Relaxed point defects in HfAs2O7 (C2)

Each is one defect in a periodic cell, named by the atoms that it adds and removes. Nearby atoms may have rearranged, and its site needn't be the most stable one. Unless it was free, the lattice is the bulk crystal's, which may come from another functional.

One O vacancy (As16Hf8O55), relaxed in r2SCAN:
79
Lattice="4.8635 0 9.6061 7.0322 8.3496 -0.0002 -18.928 0 -9.6057" pbc="T T T"
As -14.452 4.01 -7.616
As -10.956 8.126 -7.604
As -6.849 8.122 -6.758
As -10.412 3.96 -6.733
O -13.6 4.161 -6.188
O -10.095 8.287 -6.195
O -13.575 1.271 -6.07
O -10.055 5.434 -6.053
O -11.096 2.905 -5.638
O -7.589 7.128 -5.634
Hf -12.987 2.742 -4.802
Hf -9.436 6.916 -4.772
O -4.293 7.236 -4.038
O -7.824 2.967 -3.926
O -12.376 1.323 -3.449
O -8.853 5.468 -3.448
O -5.324 4.138 -3.34
O -1.807 8.246 -3.336
As -8.497 3.981 -2.785
As -4.995 8.174 -2.832
O -2.993 3.149 -2.363
O -10.01 3.196 -2.382
O -6.476 7.36 -2.414
O 0.556 7.368 -2.369
As -11.511 3.975 -1.95
As -4.483 3.968 -1.911
As -7.988 8.132 -1.932
As -0.938 8.148 -1.909
O -7.63 4.118 -1.378
O -0.615 4.108 -1.392
O -4.112 8.28 -1.428
O 2.93 8.328 -1.431
O -7.659 1.311 -1.311
O -4.087 5.459 -1.295
O -5.148 2.939 -0.796
O -1.634 7.113 -0.812
Hf 0.014 2.724 0.037
Hf -3.512 6.931 0.044
Hf 3.452 6.938 0.022
Hf -7.021 2.7 0.081
O -1.868 2.95 0.874
O -8.914 2.964 0.892
O -5.418 7.117 0.867
O 1.667 7.187 0.886
O -6.451 1.244 1.296
O -2.949 5.445 1.328
O 4.117 5.496 1.342
O -2.894 0.042 1.385
O 0.573 1.266 1.352
O 0.614 4.135 1.444
O -6.414 4.141 1.465
O -2.919 8.293 1.465
As -2.558 3.97 1.99
As 1.11 8.196 2.169
O -4.048 3.169 2.44
O 2.976 3.227 2.443
O -0.523 7.366 2.398
O 6.453 7.361 2.459
As 4.971 8.212 2.805
As 1.468 3.993 2.861
O -1.69 4.143 3.4
O -1.691 1.314 3.516
O 1.808 5.488 3.534
O 4.117 7.242 3.868
O 0.796 2.976 3.99
Hf -1.089 2.768 4.84
Hf 2.46 6.803 4.937
O 4.049 2.91 5.665
O 7.586 7.121 5.661
O -0.495 1.285 6.114
O 6.544 4.124 6.244
O 3.031 5.398 6.163
O 10.083 8.307 6.255
As 3.381 3.887 6.821
As 6.916 8.154 6.775
O 4.292 1.274 8.318
O 7.763 5.462 8.316
O 6.74 2.949 8.78
O 10.264 7.117 8.792
